Relaxed structures: amorphous As32Se39Te29

A learned potential made each cell by melting and quenching, and DFT then relaxed it at 0 K.

A cell of the glass, with its volume free (As32Se39Te29), relaxed in r2SCAN+rVV10:
100
Lattice="14.6096 0 0 0 14.6096 0 0 0 14.6096" pbc="T T T"
As 6.021 1.582 0.088
Se 10.861 4.501 0.329
As 12.182 2.446 0.404
Te 3.316 4.59 0.48
As 14.567 5.909 0.867
Se 13.581 8.094 1.094
Se 3.734 12.026 1.056
Te 10.488 12.945 1.309
Se 7.383 0.282 1.668
Te 4.286 2.337 1.924
Se 13.772 2.967 2.135
As 11.53 7.792 2.332
Te 8.166 10.615 2.526
Te 1.948 5.593 2.677
Te 6.884 4.178 2.809
Se 8.617 6.108 2.833
Se 6.003 9.231 2.761
As 13.95 10.688 2.877
As 2.391 9.237 3.059
As 2.531 11.751 3.135
As 0.035 14.297 3.079
Se 11.676 10.025 3.306
As 12.927 1.363 3.747
Se 12.298 6.211 3.981
Se 13.455 12.595 4.311
Se 1.945 0.188 4.442
Se 0.384 9.181 4.411
Se 10.19 3.29 4.62
Se 5.197 5.022 4.649
Se 4.287 12.186 4.68
As 10.066 5.681 4.853
As 5.432 10.061 4.948
Te 9.715 13.636 4.897
Se 3.552 8.602 5.085
Se 5.939 1.543 5.291
As 1.552 2.412 5.297
Te 9.084 9.657 5.371
Se 13.773 2.348 5.716
Se 0.584 5.828 5.77
Te 7.363 7.53 5.797
As 7.469 12.79 6.007
As 5.519 3.556 6.531
As 9.104 2.48 6.608
As 2.695 5.665 6.881
Se 10.99 14.56 6.892
As 1.143 11.867 7.064
Se 7.702 4.299 7.313
Te 12.621 9.16 7.321
Te 6.383 0.117 7.405
Se 2.348 1.707 7.481
As 12.329 12.611 7.459
Te 11.596 5.597 7.799
Se 14.417 13.768 7.755
As 0.663 6.561 8.033
Te 8.251 11.517 8.151
Te 4.152 8.495 8.274
Se 0.223 9.964 8.308
Te 10.967 3.011 8.434
Te 6.869 7.667 8.538
As 4.694 11.11 8.465
As 2.529 3.809 8.582
Se 2.54 12.107 9.037
Se 0.216 4.403 9.069
Te 9.844 6.927 9.4
As 11.138 9.885 9.463
Se 11.803 12.294 9.796
As 5.81 2.085 10.183
Te 8.486 13.465 10.209
Se 8.01 2.974 10.387
Se 5.318 10.892 10.783
Te 5.982 14.242 11.153
Te 4.339 5.484 11.315
Te 12.966 9.51 11.33
Se 2.383 2.35 11.42
As 3.345 9.639 11.416
Se 0.106 14.312 11.442
As 12.125 3.16 11.554
Te 0.838 6.096 11.717
Se 10.992 1.059 11.841
Te 6.82 6.499 11.804
Te 12.796 6.802 11.914
As 4.581 2.972 12.178
As 2.326 0.071 12.315
Se 1.808 11.217 12.424
Te 8.681 10.386 12.525
As 8.893 2.282 12.558
As 10.185 4.426 12.667
Se 13.737 3.124 13.323
Se 4.247 9.065 13.578
As 13.912 14.437 13.745
Te 11.676 11.423 13.794
Te 9.472 8.182 14.002
Se 1.58 7.026 14.059
Se 7.248 3.616 14.493
Te 7 11.581 14.462
As 8.517 13.807 14.463
Se 1.503 0.38 14.575
Te 7.062 7.02 14.562
As 2.403 10.316 14.585
Se 14.047 12.165 14.56

A cell of the glass, with its volume free (As32Se39Te29), relaxed in r2SCAN+rVV10:
100
Lattice="14.5771 0 0 0 14.5771 0 0 0 14.5771" pbc="T T T"
Se 8.848 5.858 0.157
Te 1.928 5.431 0.412
Te 0.324 10.804 0.562
As 4.479 2.129 0.673
Te 14.488 3.183 0.694
Te 12.2 1.29 0.819
As 4.493 13.3 0.897
Te 2.038 14.489 0.974
As 9.542 9.884 1.073
Se 6.202 9.22 1.153
Se 10.486 12.082 1.48
As 3.895 9.862 1.671
Te 12.265 4.951 1.846
Se 5.83 0.574 1.877
Te 14.309 8.563 2.213
Te 3.271 3.527 2.65
Se 4.372 11.932 2.885
Se 10.314 8.629 3.009
Se 6.584 5.602 3.144
Te 0.091 5.578 3.499
As 12.331 9.857 3.518
As 1.901 14.008 3.54
Se 0.164 12.334 3.554
Se 3.314 7.117 3.855
As 10.052 12.099 3.858
Te 10.581 3.784 4.015
Se 0.221 1.128 4.133
Se 7.768 12.993 4.077
As 4.594 5.096 4.347
Te 11.54 14.223 4.304
Se 7.042 2.089 4.555
Se 6.503 9.079 4.624
As 7.674 6.936 4.856
Te 1.394 10.444 4.912
As 1.397 2.894 5.241
As 11.433 5.921 5.281
As 8.388 0.314 5.462
Se 12.107 8.903 5.728
Te 8.433 3.7 6.043
As 13.785 5.551 5.962
Te 2.939 7.859 6.235
Te 3.177 1.234 6.414
Se 13.797 3.187 6.4
Se 4.822 11.781 6.438
As 2.502 12.412 6.377
As 5.452 8.724 6.715
As 11.905 13.099 6.68
As 6.472 6.47 7.008
Te 9.235 11.226 7.131
Te 14.301 14.067 7.316
Se 10.508 5.636 7.48
Te 13.814 9.778 7.546
Se 7.044 14.557 7.462
Te 4.472 3.204 7.91
Se 2.548 4.841 8.146
As 3.361 11.014 8.205
Se 10.747 14.54 8.249
As 10.736 3.303 8.264
Se 8.141 7.61 8.378
As 8.661 13.338 8.699
As 7.052 9.733 8.936
Se 11.946 8.862 9.145
Se 8.589 3.529 9.29
As 10.593 10.861 9.427
Te 14.264 12.22 9.437
Se 0.405 2.313 9.5
As 2.613 14.44 9.522
Te 14.22 6.081 9.738
Se 1.395 7.886 10.003
Se 3.861 12.426 10.077
Te 4.947 8.642 10.208
As 1.523 4.285 10.292
Se 11.84 3.672 10.457
Te 4.383 1.482 10.66
Se 8.72 10.037 10.749
Se 5.881 4.747 10.842
Se 10.459 6.631 11.43
Se 1.026 13.851 11.375
As 9.745 4.318 11.474
Te 10.051 0.524 11.6
As 14.198 1.284 11.61
As 6.318 6.964 11.664
As 6.821 13.705 12.328
As 1.461 8.234 12.478
Te 14.176 10.109 12.524
Te 11.201 12.804 12.489
As 4.407 4.424 12.842
Se 4.573 14.532 12.818
Se 1.168 2.411 13.036
Se 8.151 0.927 13.245
As 9.16 7.668 13.161
Se 0.136 6.465 13.299
Se 4.474 6.785 13.28
As 6.207 10.238 13.552
Te 3.586 10.741 13.792
Se 11.018 9.102 13.92
Te 13.338 13.764 14.068
Te 10.421 3.853 14.289
Se 7.213 12.339 14.274
Se 6.098 3.695 14.44

A cell of the glass, with its volume free (As32Se39Te29), relaxed in r2SCAN+rVV10:
100
Lattice="14.6288 0 0 0 14.6288 0 0 0 14.6288" pbc="T T T"
As 5.484 0.054 0.423
Se 1.958 8.77 0.445
Se 12.5 4.243 0.469
As 8.195 9.252 0.649
Te 13.316 14.229 0.579
As 10.336 5.268 0.711
Te 7.867 13.849 0.974
Se 6.066 10.371 1.073
Te 2.205 13.502 1.291
Te 4.359 4.685 1.679
Te 0.178 10.125 1.686
As 1.74 2.847 2.177
Se 4.582 13.398 2.233
Se 0.927 5.11 2.411
Te 13.047 8.051 2.531
Se 10.342 6.36 2.728
As 13.281 4.274 2.752
Te 4.155 7.193 2.871
Se 14.182 2.022 3
Se 11.836 11.592 3.34
Te 6.907 7.144 3.372
Se 10.036 2.507 3.485
As 8.126 4.026 3.6
Te 2.908 10.406 3.76
As 11.657 13.943 3.777
Se 7.959 10.899 3.905
Se 6.525 2.23 3.999
Se 2.831 2.149 4.224
As 4.649 3.716 4.177
Se 9.477 13.998 4.848
Te 10.597 8.538 5.14
As 7.114 9.036 5.194
As 0.922 13.304 5.186
As 10.942 3.867 5.312
Te 13.525 7.681 5.348
Se 0.966 10.846 5.35
As 11.458 10.989 5.632
Se 8.774 4.88 5.78
As 9.088 11.856 5.829
Te 4.76 9.871 5.914
Te 13.157 14.076 5.997
Te 1.784 7.457 6.058
As 14.348 4.204 6.279
Se 5.43 13.87 6.522
Se 1.958 5.031 6.718
Se 10.95 2.004 6.835
As 3.663 12.353 7.053
Se 0.455 2.215 7.41
Se 1.714 13.835 7.407
Se 4.127 2.343 7.692
Te 9.393 8.399 7.664
Se 12.759 5.12 7.888
Te 7.667 1.735 7.989
Se 0.646 8.266 8.327
As 5.439 0.499 8.574
As 12.304 2.832 8.74
Te 5.452 7.501 8.752
As 9.106 14.262 8.774
Se 6.347 5.091 8.932
Te 13.706 12.237 8.885
Te 7.089 11.348 9.305
As 4.237 4.001 9.461
Te 11.428 8.612 9.486
Te 4.339 11.52 9.519
As 1.37 2.945 9.607
As 1.55 6.607 9.799
As 10.136 2.971 9.932
Se 9.446 5.778 9.86
Te 11.31 11.309 9.966
Se 10.861 0.582 10.141
Se 1.431 0.658 10.323
Te 1.048 10.949 10.322
Se 7.817 13.417 10.63
Se 14.063 3.609 11.015
As 14.023 6.038 11.064
As 6.145 7.505 11.324
As 2.719 8.183 11.273
As 4.834 2.411 11.357
As 9.236 5.335 12.067
Se 6.561 3.934 12.221
Se 4.117 6.443 12.218
Se 5.673 9.722 12.189
Se 10.73 3.453 12.251
As 1.887 0.843 12.704
Se 2.948 3.08 12.717
Te 0.779 12.35 12.744
As 0.858 8.476 12.931
Se 4.725 13.494 12.969
Te 11.855 12.932 13.137
Se 0.319 6.169 13.277
Se 8.921 10.485 13.287
Te 14.068 1.649 13.489
Se 10.41 7.178 13.661
Te 9.072 1.048 13.852
As 3.157 11.982 13.935
Te 12.374 8.823 13.962
As 5.064 8.637 14.33
Se 7.096 7.283 14.361
Te 7.319 3.101 14.506
As 10.857 10.995 14.598

A cell of the glass, with its volume free (As32Se39Te29), relaxed in r2SCAN+rVV10:
100
Lattice="14.6356 0 0 0 14.6356 0 0 0 14.6356" pbc="T T T"
Te 5.242 12.164 0.008
Se 5.895 5.035 0.052
Te 11.518 3.414 0.165
As 3.453 5.233 0.199
Se 12.306 11.172 0.239
Se 1.191 12.458 0.292
Se 6.006 1.233 0.408
As 8.429 1.199 0.372
Se 0.529 5.918 0.848
As 9.647 7.251 0.828
As 12.797 8.994 1.144
Se 11.239 14.342 1.118
Te 2.679 0.992 1.182
As 8.95 13.634 1.431
As 1.538 10.365 1.492
As 6.137 3.267 1.713
As 3.774 7.139 1.812
As 14.003 4.264 2.151
Se 6.804 8.831 2.172
Te 10.488 9.221 2.397
Se 1.476 7.295 2.581
Te 3.833 11.071 2.635
Te 3.658 3.078 2.681
Te 10.076 5.338 2.686
As 12.551 6.055 3.067
Te 10.059 2.051 3.282
As 7.056 6.659 3.265
Se 14.615 10.9 3.315
Se 4.716 6.01 3.735
Se 9.144 14.221 3.753
As 5.734 14.084 3.932
Se 0.288 1.948 4.282
As 0.46 4.366 4.446
Se 6.685 11.916 4.43
Te 3.171 9.18 4.694
Se 3.485 13.989 4.91
Se 7.733 7.969 5.18
Se 11.585 10.91 5.16
Se 13.678 13.759 5.205
Se 12.932 5.13 5.28
As 12.748 8.793 5.378
As 1.3 10.924 5.351
Se 9.567 3.044 5.554
Se 6.569 0.71 5.805
Te 7.081 3.803 5.851
Te 3.458 3.323 6.305
As 14.166 1.143 6.422
Te 5.511 10.883 6.554
As 4.231 0.75 6.707
Se 14.633 9.388 6.752
As 12.46 12.451 6.844
Se 10.328 13.632 6.821
Te 7.844 6.164 7.063
Se 11.653 7.767 7.331
Se 1.521 0.494 7.799
Te 3.181 9.826 8.291
Te 13.607 3.643 8.366
Te 4.794 6.167 8.413
Te 10.984 2.301 8.494
As 11.623 9.878 8.476
Se 9.267 10.345 8.451
Te 6.239 12.845 8.472
As 2.169 2.811 8.557
As 9.476 12.774 8.878
Se 8.426 1.296 8.961
Te 2.087 6.441 9.289
Te 5.703 8.68 9.389
Te 12.78 0.37 9.537
Se 4.425 2.683 9.467
Te 0.175 11.975 9.804
Te 7.876 3.555 10.009
As 13.418 5.712 9.973
Se 2.685 11.617 10.074
Se 11.436 12.97 10.399
Se 11.113 5.764 10.649
As 14.378 9.437 10.589
Se 11.981 9.27 10.81
Te 5.999 11.428 10.876
As 10.225 3.568 11.226
Se 7.668 7.882 11.17
As 2.191 5.103 11.537
As 8.411 10.095 11.546
Se 5.335 0.062 11.641
Se 1.94 1.44 11.835
As 4.229 2.236 11.827
Se 14.457 5.034 12.085
Te 8.842 0.062 12.674
As 12.431 1.872 12.863
Se 0.329 9.498 12.922
Se 3.114 6.838 13.008
Te 3.467 13.482 12.98
As 11.357 14.272 13.329
As 14.092 11.703 13.381
Te 9.196 4.415 13.607
Te 4.601 9.634 13.596
As 1.368 2.422 14.013
Te 11.773 7.338 14.003
Se 8.359 10.183 13.982
Se 14.11 1.005 14.398
As 6.857 8.353 14.389

A cell of the glass, with its volume free (As32Se39Te29), relaxed in r2SCAN+rVV10:
100
Lattice="14.627 0 0 0 14.627 0 0 0 14.627" pbc="T T T"
As 9.775 1.399 0.037
Se 13.894 9.029 0.054
As 12.571 11.077 0.075
Se 10.144 4.801 0.309
As 11.903 6.596 0.625
Se 13.977 5.476 0.667
Se 10.504 10.127 0.884
Se 11.761 0.765 1.289
Te 6.762 11.091 1.604
Se 8.028 7.392 1.758
Se 4.201 0.961 1.915
Te 3.259 11.925 1.942
Se 8.542 2.002 2.024
As 2.945 3.03 1.956
Se 1.055 13.22 1.961
Se 2.29 6.693 2.075
As 6.077 8.638 2.372
As 12.208 2.81 2.483
As 9.93 3.891 2.545
As 10.142 11.673 2.722
Se 0.896 2.177 2.954
As 4.437 6.093 2.979
Se 11.732 7.12 2.993
As 0.454 9.498 3.003
Se 12.355 12.335 3.486
As 1.778 0.094 3.742
Se 2.606 10.321 3.84
Se 3.964 3.919 3.964
As 13.584 5.982 4.059
As 1.026 7.359 4.055
Se 9.601 9.919 4.257
Se 11.847 1.677 4.582
As 7.176 4.761 4.821
Se 6.453 8.645 4.766
Te 13.315 10.254 4.817
Te 6.996 12.853 4.868
As 4.457 7.295 5.23
Se 6.979 2.427 5.386
Se 0.037 14.326 5.36
As 8.78 11.28 6.041
As 1.105 12.18 6.121
Te 12.917 3.296 6.249
Se 9.129 4.963 6.254
Te 13.209 7.3 6.294
Te 4.978 11.447 6.259
Se 1.876 5.151 6.513
Se 5.512 5.53 6.451
Te 10.911 12.762 6.476
Te 3.319 13.578 6.966
As 2.373 2.95 7.236
As 8.115 3.071 7.419
Se 10.033 1.572 7.515
Te 2.308 9.523 7.491
As 0.069 2.152 7.818
Se 6.864 0.156 8.384
As 0.63 6.035 8.35
Te 14.42 12.567 8.442
Te 5.698 8.538 8.473
Te 13.271 10.09 8.911
As 6.941 10.815 8.86
Se 10.224 12.888 8.965
As 8.141 7.679 9.11
Se 14.146 4.046 9.213
As 9.09 0.375 9.356
Te 10.743 4.597 9.367
Se 5.272 3.159 9.511
As 2.46 12.002 9.54
As 2.866 3.118 9.726
As 0.942 8.953 9.673
Te 11.432 7.288 9.835
As 5.59 0.915 10.345
Te 2.683 5.667 10.294
Se 8.582 9.73 10.354
Te 5.304 12.147 10.498
Se 7.021 6.182 10.604
Se 2.23 14.242 10.639
Te 11.926 1.782 10.681
Se 1.624 10.561 11.337
Te 8.897 4.555 11.382
Te 12.655 13.754 11.49
Se 7.407 1.334 11.985
As 13.341 8.623 12.341
Se 12.194 10.778 12.327
Se 11.294 7.288 12.413
Te 4.945 10.048 12.451
As 7.5 13.609 12.683
Se 12.479 3.013 12.825
Te 0.706 5.653 12.812
Se 3.749 2.118 12.93
Te 0.403 2.828 12.955
Te 2.201 13.648 13.082
Te 4.193 4.726 13.528
Te 7.461 10.271 13.642
Te 14.163 14.362 13.686
Se 5.422 13.631 13.988
As 7.303 6.892 14.151
Te 4.757 7.582 14.231
As 5.445 1.36 14.474
Se 9.128 13.716 14.515
Te 6.765 4.307 14.566

A cell of the glass, with its volume free (As32Se39Te29), relaxed in r2SCAN+rVV10:
100
Lattice="14.6278 0 0 0 14.6278 0 0 0 14.6278" pbc="T T T"
As 12.039 7.233 0.033
Se 13.922 8.753 0.066
Se 0.388 14.366 0.261
Se 10.147 8.655 0.444
Te 1.769 5.081 0.494
Se 6.892 5.163 0.652
Se 3.912 12.361 0.787
As 6.3 12.081 1.032
As 9.261 5.398 1.15
As 4.001 3.772 1.297
Se 3.098 1.55 1.487
Se 12.747 11.992 1.455
Te 14.127 3.201 1.712
As 4.355 7.317 1.704
Se 2.534 8.929 1.84
Te 6.488 8.851 2.088
Te 12 1.35 2.19
Se 11.982 6.461 2.398
As 13.804 13.976 2.354
As 9.77 7.442 2.561
As 3.66 10.861 2.701
Se 9.109 3.608 2.755
Te 9.337 13.887 2.959
Se 1.6 11.922 3.425
Te 3.525 0.626 3.853
Te 4.383 4.039 3.86
Se 4.568 6.679 4.029
Te 13.559 9.176 4.022
Te 6.919 14.435 4.145
Te 8.758 10.92 4.396
Te 14.586 3.278 4.552
As 9.907 4.988 4.56
Te 1.258 5.743 4.59
Se 12.168 12.502 4.82
As 1.171 10.129 5.018
As 10.882 14.562 5.048
Te 4.872 9.765 5.65
As 14.358 13.332 5.622
Te 13.728 7.08 5.814
Se 10.789 3.347 5.919
Te 7.523 5.333 5.917
Te 7.556 8.881 5.921
Te 1.89 1.538 5.975
As 7.55 12.621 6.005
As 7.774 2.73 6.46
Se 10.392 7.774 6.723
Se 3.561 14.03 6.763
Se 0.471 11.481 6.926
Se 9.425 13.911 6.864
Se 5.372 2.662 7.031
Te 13.696 0.303 7.596
As 5.579 0.348 7.658
Se 4.711 6.343 7.796
Te 13.905 4.273 7.946
As 9.459 5.944 7.874
As 2.289 6.212 8.028
Se 2.126 8.625 8.072
As 4.54 8.771 8.076
As 10.602 2.076 8.668
Se 8.278 2.604 8.834
As 9.297 9.435 8.757
Te 12.046 13.04 8.907
Se 4.237 11.785 9.508
Se 2.058 2.166 9.585
Se 8.384 7.379 9.558
Te 11.749 4.182 9.824
As 2.877 13.804 9.806
Se 11.477 9.656 9.892
As 5.003 0.477 10.096
Se 8.44 13.94 10.176
As 4.242 2.841 10.289
As 0.558 3.979 10.278
Se 2.16 5.745 10.431
As 10.597 0.328 10.514
As 13.991 13.168 10.777
Te 7.675 10.266 11.033
Se 13.706 0.893 11.275
Se 13.676 6.953 11.268
Se 4.628 8.259 11.314
As 9.464 12.097 11.317
Te 7.407 4.612 11.462
Te 11.39 7.909 11.75
Se 1.297 9.928 11.821
As 4.541 11.851 11.921
Se 2.639 13.338 12.22
Te 10.002 4.328 12.386
Se 12.724 12.213 12.594
Se 4.162 2.386 12.721
Se 4.625 6.386 12.748
As 3.484 9.758 12.84
As 0.661 7.871 12.879
Te 9.589 1.602 13.086
Te 1.753 2.966 13.206
As 6.978 6.478 13.267
Se 13.052 3.448 13.612
Te 12.412 1.032 13.66
Te 9.288 13.022 13.836
Se 6.868 13.787 14.039
As 14.428 12.028 14.321
Se 6.78 10.011 14.44
